Relaxed structures from a DFT study of Sc on Si's site at the intrinsic stacking fault on (111) in Si (Fd-3m)

They can include metastable forms, forms that only their symmetry keeps from distorting, and reference structures, such as a clean host or a free molecule. Many lattices were held, and may come from another functional. Learned potentials proposed many of the starting structures, and made any amorphous part.

A periodic cell with the fault and a point defect at one site (1 Sc and 191 Si atoms, charge -1), relaxed in r2SCAN:
192
Lattice="11.54 -6.6626 0 0 13.3252 0 0 0 25.1684" pbc="T T T"
Si 5.774 -3.332 2.338
Si 9.601 -3.283 2.342
Sc 0.002 0.007 2.307
Si 3.892 -0.009 2.343
Si 7.693 0.002 2.333
Si 5.765 3.33 2.338
Si 9.585 3.297 2.342
Si 1.938 3.379 2.342
Si 0 6.669 2.337
Si 3.847 6.664 2.333
Si 7.647 6.653 2.342
Si 1.955 9.959 2.342
Si 7.698 -4.443 3.118
Si 5.802 -1.113 3.113
Si 9.603 -1.078 3.113
Si 3.842 2.219 3.118
Si 7.673 2.197 3.113
Si 5.738 5.549 3.113
Si 1.936 5.584 3.113
Si 0 8.89 3.118
Si 3.867 8.859 3.113
Si 2.106 -1.216 3.202
Si 0 2.44 3.204
Si 9.435 5.448 3.202
Si 7.693 -4.441 5.474
Si 1.957 -1.129 5.516
Si 5.769 -1.112 5.475
Si 9.619 -1.109 5.475
Si 3.846 2.222 5.474
Si 7.691 2.224 5.475
Si 0 2.262 5.517
Si 9.583 5.534 5.515
Si 1.921 5.554 5.475
Si 5.771 5.551 5.475
Si 0 8.885 5.474
Si 3.848 8.886 5.475
Si 9.617 -5.551 6.256
Si 3.864 -2.229 6.302
Si 7.694 -2.219 6.259
Si 1.922 1.111 6.256
Si 5.77 1.11 6.258
Si 9.615 1.112 6.258
Si 3.846 4.444 6.258
Si 7.677 4.433 6.302
Si 0 4.463 6.303
Si 1.925 7.775 6.258
Si 5.77 7.773 6.258
Si 0 11.107 6.256
Si 9.615 -5.55 8.61
Si 3.866 -2.231 8.643
Si 7.695 -2.221 8.614
Si 1.925 1.112 8.609
Si 5.768 1.109 8.614
Si 9.616 1.113 8.614
Si 3.844 4.442 8.614
Si 7.674 4.431 8.643
Si 0 4.465 8.644
Si 1.924 7.776 8.614
Si 5.771 7.772 8.614
Si 0 11.104 8.609
Si 5.784 -3.339 9.422
Si 9.618 -3.329 9.405
Si 0 0.001 9.397
Si 3.847 -0.001 9.405
Si 7.693 0.001 9.403
Si 1.922 3.334 9.405
Si 5.756 3.324 9.422
Si 9.615 3.333 9.405
Si 0 6.68 9.422
Si 3.847 6.663 9.403
Si 7.693 6.661 9.405
Si 1.925 9.995 9.405
Si 5.777 -3.334 11.787
Si 9.616 -3.331 11.775
Si 0 0.001 11.77
Si 3.847 0.002 11.775
Si 7.694 0.001 11.775
Si 1.925 3.331 11.775
Si 5.764 3.328 11.787
Si 9.618 3.331 11.774
Si 0 6.671 11.787
Si 3.847 6.663 11.775
Si 7.693 6.665 11.775
Si 1.922 9.994 11.775
Si 9.618 -5.552 12.568
Si 3.847 -2.22 12.562
Si 7.696 -2.218 12.573
Si 1.922 1.11 12.568
Si 5.77 1.108 12.573
Si 9.614 1.113 12.573
Si 0 4.442 12.562
Si 3.843 4.444 12.573
Si 7.693 4.443 12.562
Si 1.927 7.776 12.573
Si 5.77 7.77 12.573
Si 0 11.106 12.568
Si 9.617 -5.552 14.939
Si 3.844 -2.218 14.93
Si 7.695 -2.219 14.941
Si 1.923 1.111 14.939
Si 5.771 1.11 14.941
Si 9.615 1.111 14.941
Si 0 4.439 14.93
Si 3.846 4.444 14.941
Si 7.696 4.444 14.93
Si 1.925 7.774 14.941
Si 5.77 7.772 14.941
Si 0 11.106 14.939
Si 5.765 -3.327 15.719
Si 9.619 -3.33 15.726
Si 0 0.001 15.73
Si 3.846 -0.001 15.726
Si 7.694 0.001 15.732
Si 1.922 3.332 15.726
Si 5.776 3.335 15.719
Si 9.616 3.334 15.726
Si 0 6.657 15.719
Si 3.847 6.664 15.732
Si 7.694 6.662 15.726
Si 1.925 9.996 15.726
Si 5.761 -3.325 18.067
Si 9.617 -3.331 18.078
Si 0 0.001 18.084
Si 3.847 0.001 18.078
Si 7.693 0.001 18.084
Si 1.923 3.332 18.078
Si 5.779 3.338 18.067
Si 9.616 3.332 18.078
Si 0 6.652 18.067
Si 3.847 6.663 18.084
Si 7.693 6.663 18.078
Si 1.923 9.995 18.078
Si 7.681 -4.434 18.841
Si 3.859 2.229 18.841
Si 0 8.87 18.84
Si 1.924 -1.11 18.867
Si 5.769 -1.109 18.865
Si 9.617 -1.111 18.865
Si 0 2.223 18.868
Si 7.695 2.223 18.865
Si 1.923 5.551 18.865
Si 5.772 5.554 18.865
Si 9.616 5.552 18.867
Si 3.845 8.885 18.865
Si 7.674 -4.43 21.185
Si 1.922 -1.109 21.221
Si 5.768 -1.108 21.221
Si 9.616 -1.112 21.221
Si 0 2.221 21.222
Si 3.866 2.233 21.185
Si 7.696 2.222 21.221
Si 1.924 5.551 21.221
Si 5.772 5.555 21.221
Si 9.617 5.554 21.222
Si 0 8.862 21.185
Si 3.844 8.885 21.221
Si 9.585 -5.533 21.97
Si 3.846 -2.219 22.008
Si 7.69 -2.221 22.002
Si 1.955 1.13 21.97
Si 5.771 1.114 22.002
Si 9.619 1.109 22.002
Si 0 4.442 22.008
Si 3.85 4.442 22.002
Si 7.694 4.443 22.008
Si 1.921 7.772 22.002
Si 5.769 7.777 22.002
Si 0 11.069 21.97
Si 9.593 -5.538 24.307
Si 1.945 1.124 24.307
Si 0 11.079 24.307
Si 3.848 -2.22 24.364
Si 7.697 -2.223 24.36
Si 5.765 1.109 24.36
Si 9.616 1.116 24.36
Si 0 4.444 24.364
Si 3.843 4.44 24.36
Si 7.692 4.442 24.364
Si 1.923 7.779 24.36
Si 5.774 7.772 24.36
Si -0.001 0 24.879
Si 5.773 -3.332 25.148
Si 9.62 -3.333 25.149
Si 3.842 0 25.149
Si 7.693 0.001 25.143
Si 1.92 3.329 25.149
Si 5.767 3.331 25.148
Si 9.617 3.336 25.149
Si 0 6.667 25.148
Si 3.846 6.663 25.143
Si 7.697 6.662 25.149
Si 1.923 9.999 25.149

A periodic cell with the fault and a point defect at one site (1 Sc and 191 Si atoms, charge -1), relaxed in r2SCAN:
192
Lattice="11.54 -6.6626 0 0 13.3252 0 0 0 25.1684" pbc="T T T"
Si 5.767 -3.328 2.332
Si 9.618 -3.335 2.331
Si 3.843 0.003 2.33
Si 7.693 0.002 2.335
Si 1.922 3.328 2.33
Si 5.773 3.335 2.332
Si 9.62 3.335 2.331
Si -0.001 6.659 2.332
Si 3.846 6.663 2.335
Si 7.698 6.664 2.331
Si 1.92 9.997 2.331
Si 0.001 0 2.591
Si 7.692 -4.44 3.116
Si 5.767 -1.107 3.118
Si 9.615 -1.114 3.119
Si 3.849 2.223 3.116
Si 7.697 2.225 3.119
Si 1.923 5.548 3.119
Si 5.774 5.557 3.119
Si 0 8.882 3.116
Si 3.843 8.886 3.118
Si 1.946 -1.122 3.171
Si 0 2.246 3.171
Si 9.597 5.541 3.172
Si 7.694 -4.441 5.473
Si 1.954 -1.127 5.508
Si 5.771 -1.112 5.476
Si 9.618 -1.107 5.477
Si 3.846 2.222 5.473
Si 7.69 2.224 5.477
Si 0 2.258 5.509
Si 9.586 5.535 5.509
Si 1.92 5.556 5.477
Si 5.768 5.55 5.477
Si -0.001 8.885 5.473
Si 3.849 8.885 5.477
Si 9.618 -5.552 6.258
Si 3.866 -2.231 6.292
Si 7.695 -2.219 6.258
Si 1.922 1.111 6.257
Si 5.769 1.11 6.258
Si 9.615 1.114 6.259
Si 3.844 4.443 6.259
Si 7.674 4.433 6.293
Si -0.001 4.465 6.293
Si 1.924 7.776 6.258
Si 5.771 7.772 6.258
Si 0 11.107 6.258
Si 9.614 -5.55 8.61
Si 3.859 -2.227 8.635
Si 7.694 -2.22 8.612
Si 1.923 1.113 8.61
Si 5.767 1.111 8.613
Si 9.615 1.113 8.613
Si 3.844 4.443 8.613
Si 7.679 4.435 8.636
Si -0.001 4.459 8.635
Si 1.923 7.776 8.613
Si 5.77 7.773 8.612
Si -0.001 11.104 8.61
Si 5.779 -3.336 9.415
Si 9.616 -3.329 9.404
Si -0.001 0.001 9.398
Si 3.846 0.001 9.403
Si 7.692 0.002 9.401
Si 1.922 3.333 9.404
Si 5.759 3.327 9.416
Si 9.615 3.333 9.404
Si -0.001 6.676 9.416
Si 3.846 6.664 9.402
Si 7.692 6.664 9.404
Si 1.923 9.995 9.403
Si 5.774 -3.333 11.781
Si 9.615 -3.331 11.773
Si -0.001 0.001 11.77
Si 3.845 0.003 11.773
Si 7.692 0.001 11.773
Si 1.924 3.332 11.773
Si 5.764 3.329 11.782
Si 9.617 3.332 11.773
Si -0.001 6.67 11.782
Si 3.846 6.664 11.773
Si 7.693 6.665 11.773
Si 1.921 9.995 11.773
Si 9.617 -5.551 12.567
Si 3.845 -2.22 12.559
Si 7.695 -2.218 12.569
Si 1.921 1.111 12.568
Si 5.769 1.108 12.57
Si 9.613 1.113 12.57
Si -0.001 4.443 12.559
Si 3.843 4.445 12.57
Si 7.693 4.443 12.56
Si 1.925 7.776 12.57
Si 5.77 7.771 12.569
Si -0.001 11.107 12.568
Si 9.617 -5.552 14.938
Si 3.842 -2.218 14.926
Si 7.693 -2.219 14.939
Si 1.922 1.111 14.939
Si 5.77 1.11 14.939
Si 9.615 1.111 14.939
Si 0 4.437 14.926
Si 3.846 4.444 14.939
Si 7.698 4.445 14.926
Si 1.924 7.774 14.939
Si 5.769 7.773 14.939
Si -0.001 11.106 14.939
Si 5.762 -3.326 15.713
Si 9.618 -3.33 15.725
Si 0 0.001 15.732
Si 3.846 -0.001 15.725
Si 7.693 0.001 15.731
Si 1.922 3.333 15.725
Si 5.778 3.337 15.714
Si 9.615 3.333 15.725
Si 0 6.654 15.714
Si 3.847 6.664 15.731
Si 7.694 6.662 15.725
Si 1.924 9.996 15.725
Si 5.755 -3.323 18.06
Si 9.615 -3.332 18.077
Si 0.001 0 18.086
Si 3.847 0.002 18.077
Si 7.693 0 18.083
Si 1.925 3.33 18.077
Si 5.785 3.341 18.06
Si 9.618 3.33 18.077
Si 0 6.645 18.06
Si 3.846 6.663 18.083
Si 7.694 6.664 18.077
Si 1.922 9.993 18.077
Si 7.674 -4.43 18.833
Si 3.868 2.233 18.832
Si 0 8.86 18.832
Si 1.926 -1.112 18.87
Si 5.768 -1.109 18.865
Si 9.616 -1.114 18.865
Si 0 2.223 18.869
Si 7.696 2.223 18.865
Si 1.924 5.549 18.865
Si 5.773 5.555 18.865
Si 9.615 5.551 18.869
Si 3.844 8.885 18.865
Si 7.676 -4.432 21.175
Si 1.924 -1.11 21.225
Si 5.771 -1.108 21.222
Si 9.615 -1.111 21.222
Si 0.001 2.219 21.225
Si 3.865 2.232 21.174
Si 7.694 2.221 21.222
Si 1.924 5.552 21.222
Si 5.77 5.554 21.222
Si 9.619 5.552 21.224
Si 0 8.863 21.174
Si 3.846 8.882 21.222
Si 9.583 -5.532 21.964
Si 3.848 -2.221 22.008
Si 7.691 -2.224 22.006
Si 1.96 1.131 21.963
Si 5.769 1.114 22.006
Si 9.62 1.11 22.006
Si 0 4.441 22.007
Si 3.849 4.44 22.006
Si 7.695 4.443 22.007
Si 1.92 7.773 22.006
Si 5.771 7.776 22.006
Si 0.001 11.063 21.964
Si 9.432 -5.445 24.278
Si 2.113 1.22 24.276
Si 0.001 10.887 24.276
Si 3.842 -2.218 24.364
Si 7.674 -2.195 24.368
Si 5.804 1.116 24.368
Si 9.605 1.081 24.368
Si 0 4.436 24.364
Si 7.699 4.445 24.364
Si 3.867 4.469 24.368
Si 1.936 7.742 24.368
Si 5.739 7.778 24.368
Si 5.766 -3.328 25.142
Si 9.584 -3.296 25.138
Si 3.895 0.011 25.137
Si 7.694 0 25.145
Si 5.774 3.335 25.142
Si 9.602 3.286 25.137
Si 1.956 3.368 25.137
Si 0 6.657 25.142
Si 3.848 6.663 25.146
Si 7.647 6.673 25.138
Si 1.939 9.947 25.137
Sc 0.004 -0.001 25.162
